Relaxed structures: Ag2ZnSiSe4

Biaxial strain was applied to Ag2ZnSiSe4 in the (001) plane. Positive strain is tensile. Indices refer to the conventional cell of the ordered crystal (I-42m). The atoms and the rest of the lattice relaxed, so that the only stress is the imposed one.

Ag2ZnSiSe4 (I-42m), relaxed in HSE06 (VASP):
{"group": "I-42m", "cell": {"a": 5.589, "c": 12.499}, "sites": [["Ag", "4d", 0, 0.5, 0.25], ["Se", "8i", 0.2333, 0.2333, 0.6087], ["Si", "2b", 0, 0, 0.5], ["Zn", "2a", 0, 0, 0]]}

Ag2ZnSiSe4 (I-42m), -0.5% biaxial strain in the (001) plane, relaxed in HSE06 (VASP):
{"group": "I-42m", "cell": {"a": 5.562, "c": 12.569}, "sites": [["Ag", "4d", 0, 0.5, 0.25], ["Se", "8i", 0.2336, 0.2336, 0.6086], ["Si", "2b", 0, 0, 0.5], ["Zn", "2a", 0, 0, 0]]}

Ag2ZnSiSe4 (I-42m), -0.5% biaxial strain in the (001) plane, relaxed in PBEsol (Quantum ESPRESSO):
{"group": "I-42m", "cell": {"a": 5.524, "c": 12.284}, "sites": [["Ag", "4d", 0, 0.5, 0.25], ["Se", "8i", 0.2368, 0.2368, 0.6116], ["Si", "2b", 0, 0, 0.5], ["Zn", "2a", 0, 0, 0]]}

Ag2ZnSiSe4 (I-42m), -0.5% biaxial strain in the (001) plane, relaxed in r2SCAN (VASP):
{"group": "I-42m", "cell": {"a": 5.531, "c": 12.563}, "sites": [["Ag", "4d", 0, 0.5, 0.25], ["Se", "8i", 0.2352, 0.2352, 0.6092], ["Si", "2b", 0, 0, 0.5], ["Zn", "2a", 0, 0, 0]]}

Ag2ZnSiSe4 (I-42m), -1% biaxial strain in the (001) plane, relaxed in HSE06 (VASP):
{"group": "I-42m", "cell": {"a": 5.534, "c": 12.639}, "sites": [["Ag", "4d", 0, 0.5, 0.25], ["Se", "8i", 0.2338, 0.2338, 0.6085], ["Si", "2b", 0, 0, 0.5], ["Zn", "2a", 0, 0, 0]]}

Ag2ZnSiSe4 (I-42m), -1% biaxial strain in the (001) plane, relaxed in PBEsol (Quantum ESPRESSO):
{"group": "I-42m", "cell": {"a": 5.497, "c": 12.359}, "sites": [["Ag", "4d", 0, 0.5, 0.25], ["Se", "8i", 0.237, 0.237, 0.6115], ["Si", "2b", 0, 0, 0.5], ["Zn", "2a", 0, 0, 0]]}

Ag2ZnSiSe4 (I-42m), -1% biaxial strain in the (001) plane, relaxed in r2SCAN (VASP):
{"group": "I-42m", "cell": {"a": 5.504, "c": 12.635}, "sites": [["Ag", "4d", 0, 0.5, 0.25], ["Se", "8i", 0.2355, 0.2355, 0.609], ["Si", "2b", 0, 0, 0.5], ["Zn", "2a", 0, 0, 0]]}

Ag2ZnSiSe4 (I-42m), -1.5% biaxial strain in the (001) plane, relaxed in HSE06 (VASP):
{"group": "I-42m", "cell": {"a": 5.506, "c": 12.709}, "sites": [["Ag", "4d", 0, 0.5, 0.25], ["Se", "8i", 0.2341, 0.2341, 0.6084], ["Si", "2b", 0, 0, 0.5], ["Zn", "2a", 0, 0, 0]]}

Ag2ZnSiSe4 (I-42m), -1.5% biaxial strain in the (001) plane, relaxed in PBEsol (Quantum ESPRESSO):
{"group": "I-42m", "cell": {"a": 5.469, "c": 12.434}, "sites": [["Ag", "4d", 0, 0.5, 0.25], ["Se", "8i", 0.2372, 0.2372, 0.6114], ["Si", "2b", 0, 0, 0.5], ["Zn", "2a", 0, 0, 0]]}

Ag2ZnSiSe4 (I-42m), -1.5% biaxial strain in the (001) plane, relaxed in r2SCAN (VASP):
{"group": "I-42m", "cell": {"a": 5.476, "c": 12.705}, "sites": [["Ag", "4d", 0, 0.5, 0.25], ["Se", "8i", 0.2357, 0.2357, 0.6089], ["Si", "2b", 0, 0, 0.5], ["Zn", "2a", 0, 0, 0]]}

Ag2ZnSiSe4 (I-42m), -1.5% biaxial strain in the (001) plane, other dimensions held, relaxed in HSE06 (VASP):
{"group": "I-42m", "cell": {"a": 5.506, "c": 12.497}, "sites": [["Ag", "4d", 0, 0.5, 0.25], ["Se", "8i", 0.2343, 0.2343, 0.609], ["Si", "2b", 0, 0, 0.5], ["Zn", "2a", 0, 0, 0]]}

Ag2ZnSiSe4 (I-42m), -1.5% biaxial strain in the (001) plane, other dimensions held, relaxed in PBEsol (Quantum ESPRESSO):
{"group": "I-42m", "cell": {"a": 5.469, "c": 12.208}, "sites": [["Ag", "4d", 0, 0.5, 0.25], ["Se", "8i", 0.2375, 0.2375, 0.6118], ["Si", "2b", 0, 0, 0.5], ["Zn", "2a", 0, 0, 0]]}

Ag2ZnSiSe4 (I-42m), -1.5% biaxial strain in the (001) plane, other dimensions held, relaxed in r2SCAN (VASP):
{"group": "I-42m", "cell": {"a": 5.476, "c": 12.49}, "sites": [["Ag", "4d", 0, 0.5, 0.25], ["Se", "8i", 0.236, 0.236, 0.6095], ["Si", "2b", 0, 0, 0.5], ["Zn", "2a", 0, 0, 0]]}
